Relaxed surfaces of TmIrO4 (P2/c)

Miller indices refer to the conventional cell with roughly a = 4.8 Å, b = 5.8 Å, c = 5.4 Å, beta = 93.5°. A slab's termination, or an adsorbate's site, needn't be the most stable one. Unless it was free, the lattice is the bulk crystal's, which may come from another functional.

A (11-1) slab (16 Ir, 64 O and 16 Tm atoms, net moment 0.3 μB), relaxed in r2SCAN:
96
Lattice="6.8974 0 0 0.8759 13.5389 0 0 0 26.9167" pbc="T T F"
O 2.373 2.872 7.795
O 1.934 9.667 7.755
O 5.962 9.854 7.914
O 5.374 3.163 8.056
O 0.526 0.808 8.192
O 4.243 7.603 8.21
O 3.3 0.156 8.467
O 2.409 5.362 8.527
O 6.966 6.876 8.451
O 6.558 12.271 8.587
Tm 5.271 1.04 8.706
Ir 3.717 4.015 8.687
Tm 2.068 7.654 8.681
Ir 0.712 10.727 8.66
Tm 7.064 4.673 8.932
Tm 4.398 11.525 8.973
Ir 1.944 1.486 9.082
Ir 5.678 8.28 9.085
O 2.282 11.586 9.504
O 5.052 5.069 9.628
O 3.662 2.399 9.821
O 7.449 9.123 9.817
O 0.746 2.798 10.005
O 4.516 9.573 10.036
O 2.541 7.365 10.748
O 5.575 0.677 10.792
O 1.568 0.653 10.906
O 5.461 7.481 10.932
O 0.566 5.354 11.062
O 4.553 12.119 11.061
Ir 3.898 8.564 11.644
Tm 2.405 12.11 11.634
Ir 6.994 1.827 11.66
O 3.26 4.718 11.745
Tm 5.337 5.447 11.747
O 7.186 11.537 11.702
O 5.679 3.15 11.961
O 2.556 9.83 11.972
Tm 3.508 2.527 12.066
Tm 7.26 9.313 12.06
Ir 1.959 6.07 12.163
Ir 5.906 12.897 12.198
O 1.457 2.639 12.747
O 5.218 9.443 12.746
O 3.662 0.547 13.038
O 6.5 0.474 13.033
O 3.498 7.134 12.962
O 0.656 7.328 13.028
O 1.479 5.22 13.889
O 5.37 12.001 13.878
O 2.532 12.074 13.883
O 5.534 5.414 13.955
O 3.814 3.104 14.17
O 0.677 9.909 14.17
Ir 4.002 13.19 14.719
Ir 7.073 6.478 14.754
O 6.476 2.717 14.944
Tm 1.772 3.235 14.856
Tm 5.524 10.021 14.851
O 3.353 9.398 14.956
O 1.847 1.01 15.214
Tm 3.695 7.101 15.17
O 5.773 7.83 15.171
Tm 6.627 0.438 15.282
Ir 5.134 3.983 15.272
Ir 2.038 10.721 15.257
O 4.479 0.429 15.856
O 1.568 7.194 15.855
O 3.571 5.066 15.984
O 7.464 11.895 16.011
O 3.457 11.871 16.124
O 6.492 5.183 16.169
O 4.516 2.975 16.881
O 1.389 9.749 16.912
O 1.583 3.425 17.1
O 5.37 10.149 17.096
O 3.98 7.479 17.288
O 6.75 0.962 17.413
Ir 3.354 4.268 17.832
Ir 7.088 11.061 17.835
Tm 4.635 1.022 17.944
Tm 1.968 7.874 17.985
Tm 6.964 4.894 18.236
Ir 5.315 8.532 18.229
Tm 3.761 11.507 18.211
O 2.474 0.277 18.33
Ir 1.423 1.821 18.257
O 6.623 7.186 18.39
O 5.732 12.391 18.45
O 2.066 5.671 18.466
O 4.789 4.945 18.706
O 1.609 11.74 18.725
O 3.658 9.384 18.861
O 3.07 2.694 19.003
O 6.659 9.675 19.122
O 0.2 2.881 19.162

A (110) slab (12 Ir, 48 O and 12 Tm atoms), relaxed in r2SCAN:
72
Lattice="5.3998 0 0 0.8704 14.792 0 0 0 27.2327" pbc="T T F"
O 3.972 6.625 7.715
O 4.407 14.021 7.715
O 0.506 0.332 8.828
O 0.942 7.728 8.828
Ir 4.633 6.828 9.341
Ir 5.069 14.224 9.341
O 5.358 4.945 9.364
O 5.794 12.341 9.364
O 3.212 1.213 9.573
Tm 4.502 2.961 9.568
O 3.647 8.609 9.573
Tm 4.937 10.358 9.568
Ir 1.521 0.668 10.434
O 0.899 2.593 10.398
O 2.972 6.304 10.357
Ir 1.956 8.064 10.434
O 1.334 9.989 10.397
O 3.407 13.7 10.357
Tm 1.547 4.728 10.824
Tm 1.983 12.123 10.824
O 5.65 7.109 11.113
O 6.085 14.505 11.113
O 3.373 3.556 11.228
O 3.808 10.952 11.228
O 2.061 0.849 12.246
O 2.497 8.245 12.246
O 0.293 4.617 12.498
O 0.728 12.013 12.498
Tm 4.328 7.199 12.893
Tm 4.763 14.595 12.893
O 4.725 1.866 13.071
Ir 4.048 3.671 13.064
O 5.16 9.262 13.071
Ir 4.483 11.067 13.064
O 3.057 5.402 13.238
O 3.492 12.798 13.238
O 2.343 3.19 13.995
O 2.778 10.586 13.995
Ir 1.352 4.922 14.169
O 0.675 6.726 14.162
Ir 1.787 12.318 14.169
O 1.11 14.122 14.162
Tm 1.072 1.393 14.34
Tm 1.507 8.789 14.339
O 5.107 3.976 14.735
O 5.542 11.372 14.735
O 2.903 0.347 14.987
O 3.338 7.743 14.987
O 2.027 5.036 16.004
O 2.462 12.432 16.004
O 5.15 1.483 16.12
O 5.585 8.879 16.12
Tm 3.852 3.865 16.409
Tm 4.288 11.261 16.409
Ir 3.444 0.528 16.799
O 4.501 5.999 16.835
Ir 3.879 7.924 16.799
O 4.936 13.395 16.835
O 2.427 2.288 16.875
O 2.863 9.684 16.875
Tm 0.898 5.631 17.665
O 2.188 7.379 17.66
Tm 1.333 13.027 17.665
O 2.623 14.775 17.66
Ir 0.766 1.764 17.892
O 5.441 3.647 17.869
Ir 1.202 9.16 17.892
O 5.877 11.043 17.869
O 4.458 0.865 18.404
O 4.893 8.26 18.404
O 1.427 1.967 19.518
O 1.863 9.363 19.518

A (100) slab (12 Ir, 48 O and 12 Tm atoms), relaxed in r2SCAN with the first 28 atoms held:
72
Lattice="5.3998 0 0 0 11.2737 0 0 0 29.6646" pbc="T T F"
Tm 3.832 1.793 12.438
Tm 1.132 3.843 12.438
Tm 3.832 7.43 12.438
Tm 1.132 9.48 12.438
O 0.249 2.149 13.617
O 2.949 3.488 13.617
O 0.249 7.786 13.617
O 2.949 9.125 13.617
O 2.607 0.579 13.818
O 5.307 5.058 13.818
O 2.607 6.216 13.818
O 5.307 10.695 13.818
Ir 0.915 0.831 14.832
Ir 3.615 4.806 14.832
Ir 0.915 6.468 14.832
Ir 3.615 10.442 14.832
O 4.623 0.579 15.847
O 1.923 5.058 15.847
O 4.623 6.216 15.847
O 1.923 10.695 15.847
O 1.581 2.149 16.047
O 4.281 3.488 16.047
O 1.581 7.786 16.047
O 4.281 9.125 16.047
Tm 3.397 1.793 17.226
Tm 0.697 3.843 17.226
Tm 3.397 7.43 17.226
Tm 0.697 9.48 17.226
O 0.649 1.856 8.524
O 3.349 3.781 8.524
O 2.941 0.208 8.789
O 0.242 5.429 8.789
O 0.86 8.062 8.89
O 3.556 8.849 8.891
O 2.982 6.456 9.107
O 0.281 10.455 9.108
Tm 4.079 1.934 9.212
Tm 1.379 3.702 9.211
Ir 1.304 0.531 9.887
Ir 4.004 5.107 9.886
Ir 1.236 6.756 9.94
Ir 3.935 10.155 9.94
O 2.296 2.181 10.803
O 4.997 3.456 10.803
O 4.874 0.63 10.884
O 2.175 5.007 10.884
O 5.143 6.252 11.077
O 2.443 10.659 11.078
O 2.044 7.823 11.335
O 4.744 9.088 11.335
O 5.185 2.186 18.329
O 2.485 3.45 18.329
O 2.087 0.614 18.587
O 4.786 5.022 18.587
O 2.354 6.267 18.781
O 5.055 10.643 18.781
O 4.933 7.818 18.862
O 2.233 9.093 18.862
Ir 0.594 1.118 19.724
Ir 3.293 4.518 19.725
Ir 0.525 6.167 19.778
Ir 3.226 10.743 19.778
Tm 3.151 7.571 20.453
Tm 0.451 9.339 20.453
O 4.249 0.819 20.556
O 1.548 4.818 20.557
O 0.973 2.424 20.774
O 3.669 3.212 20.775
O 4.288 5.845 20.875
O 1.589 11.065 20.875
O 1.18 7.492 21.14
O 3.88 9.418 21.141

A (100) slab (20 Ir, 80 O and 20 Tm atoms), relaxed in r2SCAN with the first 28 atoms held:
120
Lattice="5.3998 0 0 0 11.2737 0 0 0 39.241" pbc="T T F"
Tm 3.397 1.793 17.226
Tm 0.697 3.843 17.226
Tm 3.397 7.43 17.226
Tm 0.697 9.48 17.226
O 5.213 2.149 18.406
O 2.513 3.488 18.406
O 5.213 7.786 18.406
O 2.513 9.125 18.406
O 2.171 0.579 18.606
O 4.871 5.058 18.606
O 2.171 6.216 18.606
O 4.871 10.695 18.606
Ir 0.48 0.831 19.62
Ir 3.179 4.806 19.62
Ir 0.48 6.468 19.62
Ir 3.179 10.442 19.62
O 4.187 0.579 20.635
O 1.487 5.058 20.635
O 4.187 6.216 20.635
O 1.487 10.695 20.635
O 1.146 2.149 20.835
O 3.846 3.488 20.835
O 1.146 7.786 20.835
O 3.846 9.125 20.835
Tm 2.962 1.793 22.015
Tm 0.262 3.843 22.015
Tm 2.962 7.43 22.015
Tm 0.262 9.48 22.015
O 0.753 1.836 8.512
O 3.452 3.803 8.512
O 3.048 0.186 8.806
O 0.348 5.453 8.807
O 0.974 8.08 8.919
O 3.674 8.832 8.917
O 3.079 6.491 9.13
O 0.379 10.421 9.129
Tm 4.172 1.943 9.206
Tm 1.472 3.696 9.206
Ir 1.399 0.514 9.874
Ir 4.099 5.125 9.876
Ir 1.33 6.772 9.97
Ir 4.03 10.14 9.969
O 2.403 2.147 10.725
O 5.103 3.491 10.726
O 4.965 0.624 10.861
O 2.265 5.015 10.862
O 5.227 6.264 11.095
O 2.528 10.648 11.094
O 2.116 7.823 11.393
O 4.815 9.09 11.393
Tm 3.817 1.694 12.465
Tm 1.117 3.942 12.465
Tm 3.912 7.411 12.513
Tm 1.212 9.501 12.511
O 0.269 2.17 13.451
O 2.97 3.466 13.451
O 2.547 0.498 13.724
O 5.247 5.139 13.724
O 0.277 7.86 13.718
O 2.976 9.051 13.719
O 2.562 6.17 13.785
O 5.262 10.74 13.785
Ir 0.896 0.853 14.786
Ir 3.596 4.784 14.786
Ir 0.897 6.463 14.842
Ir 3.597 10.448 14.843
O 4.559 0.655 15.774
O 1.859 4.982 15.773
O 4.582 6.204 15.828
O 1.883 10.707 15.829
O 1.577 2.147 16.007
O 4.277 3.49 16.007
O 1.578 7.747 16.081
O 4.278 9.163 16.081
O 4.781 2.111 23.16
O 2.081 3.526 23.16
O 4.782 7.784 23.234
O 2.082 9.126 23.234
O 1.776 0.566 23.412
O 4.476 5.07 23.413
O 1.8 6.292 23.468
O 4.5 10.618 23.467
Ir 0.062 0.825 24.398
Ir 2.762 4.811 24.399
Ir 0.063 6.49 24.455
Ir 2.763 10.42 24.455
O 3.797 0.533 25.456
O 0.683 2.223 25.522
O 3.382 3.413 25.523
O 1.097 5.104 25.456
O 3.812 6.135 25.517
O 1.112 10.776 25.517
O 0.689 7.807 25.789
O 3.39 9.103 25.79
Tm 2.447 1.772 26.73
Tm 5.147 3.862 26.728
Tm 2.542 7.332 26.776
Tm 5.242 9.579 26.776
O 4.244 2.184 27.848
O 1.543 3.451 27.848
O 1.131 0.626 28.147
O 3.831 5.009 28.146
O 1.394 6.259 28.379
O 4.094 10.65 28.38
O 3.956 7.782 28.515
O 1.256 9.126 28.516
Ir 5.029 1.133 29.272
Ir 2.329 4.502 29.271
Ir 4.96 6.149 29.365
Ir 2.26 10.76 29.367
Tm 2.187 7.578 30.035
Tm 4.887 9.331 30.035
O 3.28 0.853 30.112
O 0.58 4.782 30.111
O 5.385 2.441 30.324
O 2.685 3.194 30.322
O 3.311 5.821 30.434
O 0.611 11.088 30.435
O 0.207 7.47 30.728
O 2.906 9.438 30.729

A (010) slab (4 Ir, 16 O and 4 Tm atoms), relaxed in r2SCAN:
24
Lattice="4.8079 0 0 -0.4888 5.3776 0 0 0 25.2343" pbc="T T F"
O 3.448 3.042 7.664
O 0.627 5.024 7.664
Tm 2.282 1.344 8.282
Ir -0.367 4.033 8.924
O 3.735 0.203 9.262
O 0.829 2.486 9.262
O 3.498 2.918 10.349
O 0.577 5.149 10.349
Ir -0.122 1.344 10.666
Tm 2.037 4.033 11.565
O 3.537 0.56 11.962
O 1.027 2.129 11.962
O 3.293 3.249 13.272
O 0.782 4.818 13.272
Tm 2.282 1.344 13.669
Ir -0.367 4.033 14.568
O 3.743 0.229 14.885
O 0.821 2.46 14.885
O 3.49 2.892 15.972
O 0.585 5.175 15.972
Ir -0.122 1.344 16.31
Tm 2.037 4.033 16.952
O 3.692 0.353 17.57
O 0.871 2.335 17.57

A (12-1) slab (20 Ir, 80 O and 20 Tm atoms), relaxed in r2SCAN:
120
Lattice="6.8974 0 0 1.7519 18.7596 0 0 0 26.3612" pbc="T T F"
O 3.384 5.649 7.861
O 4.26 15.029 7.86
O 4.398 2.639 8.169
Ir 4.625 4.351 8.194
O 5.274 12.019 8.169
Ir 5.501 13.73 8.194
O 6.503 0.396 8.732
O 1.248 2.754 8.718
Tm 1.432 4.903 8.657
O 5.412 7.686 8.651
O 7.379 9.776 8.732
O 2.124 12.134 8.718
Tm 2.308 14.283 8.657
O 6.288 17.066 8.651
O 1.263 7.08 8.755
O 2.139 16.46 8.755
O 6.2 4.882 8.947
O 7.076 14.262 8.947
O 2.572 0.52 9.165
Tm 3.249 7.827 9.154
O 3.448 9.9 9.165
Tm 4.125 17.207 9.154
Ir 6.82 8.156 9.716
Ir 7.696 17.536 9.716
Ir 0.91 1.34 9.841
Ir 1.786 10.72 9.841
Tm 4.141 1.754 10.402
Tm 5.017 11.133 10.402
O 6.313 2.323 10.621
O 7.189 11.703 10.621
O 1.492 4.708 10.719
O 2.368 14.088 10.719
O 1.495 8.878 10.778
O 2.371 18.258 10.778
O 3.537 6.807 11.007
O 5.527 9.062 10.966
O 4.412 16.187 11.007
O 6.403 18.442 10.966
O 4.12 3.981 11.055
O 6.404 6.762 11.141
O 4.996 13.36 11.055
O 7.28 16.142 11.141
Tm 6.258 4.482 11.241
Tm 7.134 13.862 11.241
O 2.104 1.845 11.268
O 2.98 11.225 11.268
Ir 2.926 5.152 11.972
Ir 3.802 14.532 11.972
Ir 4.962 7.646 12.234
Ir 5.838 17.026 12.234
O 4.543 1.726 12.8
O 5.419 11.106 12.8
Tm 1.43 8.206 12.897
Tm 2.306 17.586 12.897
O 3.585 8.758 12.958
O 4.461 18.137 12.958
O 4.452 5.906 13.051
O 1.594 6.035 13.122
O 5.328 15.286 13.051
O 2.47 15.415 13.122
O 2.293 3.736 13.239
O 3.169 13.116 13.239
O 6.332 3.865 13.31
O 7.208 13.245 13.31
O 0.302 1.014 13.403
O 1.178 10.393 13.403
Tm 2.457 1.565 13.464
Tm 3.333 10.945 13.464
O 6.241 8.045 13.561
O 7.117 17.425 13.561
Ir 5.822 2.125 14.128
Ir 6.698 11.505 14.128
Ir 0.96 4.619 14.389
Ir 1.836 13.999 14.389
Tm 4.526 5.289 15.12
O 1.783 7.926 15.093
Tm 5.402 14.669 15.12
O 2.659 17.306 15.093
O 4.38 3.009 15.221
O 5.256 12.389 15.221
O 6.664 5.791 15.306
O 7.54 15.17 15.306
O 5.257 0.709 15.395
O 0.35 2.964 15.355
O 6.133 10.089 15.395
O 1.226 12.344 15.355
O 2.392 0.893 15.583
O 2.394 5.063 15.642
O 3.268 10.273 15.583
O 3.27 14.442 15.642
O 4.471 7.448 15.74
O 5.347 16.828 15.74
Tm 6.643 8.018 15.96
Tm 7.519 17.397 15.96
Ir 2.977 8.431 16.52
Ir 3.853 17.811 16.52
Ir 3.964 1.615 16.645
Ir 4.84 10.994 16.645
Tm 0.638 1.944 17.208
O 1.315 9.251 17.197
Tm 1.514 11.324 17.208
O 2.191 18.631 17.197
O 4.584 4.889 17.415
O 5.46 14.269 17.415
O 2.624 2.691 17.606
O 2.639 7.017 17.643
O 4.281 9.375 17.63
O 3.5 12.071 17.606
O 3.515 16.397 17.643
O 5.157 18.755 17.63
O 5.372 2.085 17.71
Tm 2.454 4.868 17.704
O 6.248 11.465 17.71
Tm 3.33 14.248 17.704
Ir 6.159 5.42 18.167
O 6.387 7.132 18.192
Ir 7.035 14.8 18.167
O 7.262 16.512 18.192
O 0.502 4.122 18.501
O 1.378 13.502 18.501

A (11-2) slab (20 Ir, 80 O and 20 Tm atoms), relaxed in r2SCAN:
120
Lattice="10.5935 0 0 2.3088 12.2851 0 0 0 26.1183" pbc="T T F"
O 2.726 4.365 7.493
O 9.178 10.508 7.493
O 10.578 4.882 7.637
O 6.436 11.024 7.637
O 1.704 0.658 8.214
O 8.155 6.8 8.214
O 6.632 0.909 8.253
Ir 1.52 5.497 8.295
O 2.49 7.052 8.253
Ir 7.971 11.64 8.295
Tm 3.276 2.448 8.423
Tm 9.727 8.59 8.423
O 9.446 2.613 9.14
Tm 8.825 4.88 9.14
O 5.304 8.756 9.14
Tm 4.683 11.022 9.14
O 9.463 0.025 9.152
O 5.32 6.168 9.152
O 4.221 0.633 9.296
Ir 0.273 1.431 9.261
O 10.672 6.776 9.296
Ir 6.724 7.573 9.261
O 1.58 2.837 9.532
O 8.031 8.979 9.532
O 7.042 3.653 9.633
O 2.9 9.796 9.633
O 4.259 3.584 9.948
O 10.71 9.727 9.948
Tm 7.701 1.514 10.117
Tm 3.559 7.656 10.117
O 2.045 5.486 10.204
O 8.496 11.629 10.204
Ir 5.733 4.835 10.432
Ir 12.184 10.978 10.432
O 7.335 6.126 10.549
O 3.193 12.269 10.549
O 9.88 4.889 10.981
O 5.738 11.032 10.982
Ir 4.679 0.304 11.157
Ir 11.13 6.446 11.156
Tm 2.569 3.598 11.362
Tm 9.021 9.74 11.362
O 6.008 1.606 11.549
O 4.478 6.036 11.55
O 1.866 7.749 11.549
O 10.929 12.178 11.55
O 3.23 1.466 11.768
O 9.681 7.608 11.768
O 0.763 2.641 12.135
O 8.603 2.703 12.135
O 4.461 8.845 12.135
O 7.214 8.784 12.135
O 6.087 4.42 12.354
O 12.537 10.562 12.355
Tm 1.464 0.632 12.684
Ir 9.981 3.855 12.719
Tm 7.915 6.774 12.684
Ir 5.839 9.998 12.719
O 11.38 5.309 12.815
O 7.238 11.451 12.815
O 3.356 4.067 13.303
O 9.807 10.21 13.303
Tm 6.821 2.602 13.435
Ir 4.755 5.521 13.399
Tm 2.679 8.744 13.435
Ir 11.206 11.663 13.399
O 8.649 4.956 13.764
O 4.507 11.098 13.764
O 10.275 0.53 13.983
O 7.522 0.592 13.983
O 3.379 6.735 13.983
O 6.133 6.673 13.983
O 5.055 1.768 14.351
O 11.506 7.91 14.351
O 2.277 1.627 14.569
O 10.258 3.34 14.569
O 8.728 7.77 14.569
O 6.116 9.482 14.569
Tm 1.573 5.778 14.756
Tm 8.024 11.921 14.756
Ir 3.606 2.929 14.962
Ir 10.057 9.072 14.962
O 4.855 4.487 15.137
O 11.307 10.629 15.137
O 7.401 3.25 15.569
O 3.258 9.392 15.569
Ir 9.003 4.541 15.687
Ir 4.861 10.683 15.687
O 2.098 3.889 15.915
O 8.549 10.032 15.914
Tm 0.584 1.72 16.001
Tm 7.035 7.862 16.001
O 10.477 5.792 16.171
O 6.334 11.934 16.17
O 7.694 5.723 16.486
O 3.551 11.865 16.486
O 6.705 0.397 16.587
O 2.563 6.539 16.587
O 4.064 2.6 16.822
O 10.515 8.743 16.822
Ir 8.012 1.802 16.857
Ir 3.87 7.945 16.857
O 9.432 0.62 16.979
O 9.416 3.208 16.966
Tm 5.911 4.496 16.978
O 5.29 6.763 16.979
O 5.273 9.351 16.966
Tm 12.362 10.639 16.978
Tm 5.009 0.785 17.695
Tm 11.46 6.928 17.695
Ir 2.622 3.878 17.823
Ir 9.073 10.021 17.823
O 1.653 2.324 17.866
O 6.581 2.576 17.905
O 8.103 8.467 17.866
O 2.438 8.718 17.905
O 4.157 4.494 18.481
O 10.608 10.637 18.481
O 1.416 5.01 18.625
O 7.867 11.153 18.625

A (10-1) slab (12 Ir, 48 O and 12 Tm atoms), relaxed in r2SCAN:
72
Lattice="6.8974 0 0 0 11.2737 0 0 0 25.4955" pbc="T T F"
O 2.324 2.143 7.5
O 2.324 7.78 7.5
O 2.411 5.271 8.114
O 2.411 10.908 8.114
O 5.394 0.212 8.162
Ir 3.683 1.196 8.231
O 5.394 5.849 8.162
Ir 3.683 6.833 8.231
Tm 0.157 1.834 8.259
O 5.043 2.674 8.257
Tm 0.157 7.471 8.259
O 5.043 8.31 8.257
O 0.465 3.671 9.405
O 0.465 9.308 9.405
Tm 5.237 4.29 9.684
Tm 5.237 9.927 9.684
O 0.699 0.732 9.943
Ir 1.958 4.807 9.91
O 0.699 6.369 9.943
Ir 1.958 10.444 9.91
O 3.6 0.427 10.049
O 3.6 6.064 10.049
O 3.233 3.449 10.279
O 3.233 9.086 10.279
O 5.714 2.156 11.339
O 5.714 7.793 11.339
Ir 0.071 0.863 11.844
Tm 3.573 1.847 11.821
O 5.531 5.066 11.769
Ir 0.071 6.5 11.844
Tm 3.573 7.484 11.821
O 5.531 10.703 11.769
O 1.423 5.019 11.861
O 1.423 10.656 11.861
O 1.464 2.126 12.265
O 1.464 7.763 12.265
O 3.681 3.511 13.23
O 3.681 9.148 13.23
O 3.722 0.618 13.634
O 3.722 6.255 13.634
O 6.512 0.571 13.726
Tm 1.573 3.79 13.675
Ir 5.075 4.774 13.652
O 6.512 6.207 13.726
Tm 1.573 9.426 13.675
Ir 5.075 10.41 13.652
O 6.329 3.481 14.157
O 6.329 9.117 14.157
O 1.912 2.188 15.217
O 1.912 7.825 15.217
O 1.546 5.21 15.446
O 1.546 10.847 15.446
Ir 3.188 0.83 15.585
O 4.447 4.905 15.552
Ir 3.188 6.467 15.585
O 4.447 10.542 15.552
Tm 6.806 1.347 15.811
Tm 6.806 6.984 15.811
O 4.68 1.965 16.09
O 4.68 7.602 16.09
O 0.103 2.963 17.238
Tm 4.988 3.803 17.237
O 0.103 8.6 17.238
Tm 4.988 9.44 17.237
Ir 1.462 4.441 17.265
O 6.649 5.425 17.333
Ir 1.462 10.077 17.265
O 6.649 11.061 17.333
O 2.734 0.366 17.382
O 2.734 6.003 17.382
O 2.822 3.494 17.995
O 2.822 9.131 17.995

A (21-2) slab (12 Ir, 48 O and 12 Tm atoms), relaxed in r2SCAN:
72
Lattice="6.8974 0 0 -3.0107 11.8806 0 0 0 26.3944" pbc="T T F"
O 5.001 4.172 7.815
O 2.659 6.688 7.842
O 2.116 4.316 8.01
Ir 3.789 5.448 8.462
Tm 0.577 6.103 8.619
O 0.404 2.171 8.721
O -1.557 6.55 8.847
O 3.085 1.588 9.109
Tm 5.114 2.424 9.18
Ir 1.822 3.064 9.425
O 5.411 0.189 9.559
O 2.336 9.536 9.563
O -1.482 9.846 9.672
O 3.612 4.087 9.92
O 0.584 4.55 9.997
Ir 3.738 10.855 10.068
Tm 0.159 11.47 10.137
O 0.547 7.477 10.194
Tm -1.575 7.878 10.663
O 1.164 0.202 10.753
O 3.239 6.928 10.843
Ir 2.053 8.434 11.046
O 5.614 2.665 11.246
O 1.594 2.865 11.374
O 3.738 9.486 11.528
O 0.752 9.908 11.617
Ir -0.007 4.086 11.83
O -1.304 5.392 11.751
O 3.634 0.806 12.004
Tm 3.41 4.932 11.977
O 1.368 5.216 12.619
Tm 1.54 1.074 12.731
O -1.234 8.134 12.864
O 6.323 0.472 12.961
Ir 4.936 1.843 12.956
O 1.574 8.128 12.978
O 3.546 3.202 13.404
Ir 0.184 9.488 13.426
O -1.202 10.858 13.421
O -0.544 3.197 13.518
Tm 3.58 10.256 13.651
O 3.752 6.114 13.763
Tm 1.71 6.398 14.406
O 1.486 10.524 14.379
O -0.474 5.938 14.63
Ir -1.77 7.245 14.552
O 4.369 1.422 14.766
O 1.382 1.844 14.854
O 3.525 8.465 15.008
O -0.495 8.665 15.137
Ir 3.068 2.896 15.336
O 1.881 4.402 15.538
O 3.956 11.128 15.629
Tm -0.202 3.451 15.719
O 4.573 3.853 16.188
Tm 1.95 11.741 16.245
Ir 1.382 0.476 16.314
O 4.537 6.781 16.385
O 1.508 7.243 16.463
O -0.295 1.484 16.71
O 2.784 1.794 16.819
O -0.291 11.141 16.823
Ir 3.298 8.266 16.957
Tm 0.005 8.906 17.203
O 2.035 9.742 17.274
O -0.22 4.78 17.535
O -2.182 9.16 17.661
Tm 4.544 5.227 17.763
Ir 1.331 5.882 17.921
O 3.004 7.015 18.372
O 2.461 4.642 18.539
O 0.119 7.157 18.567
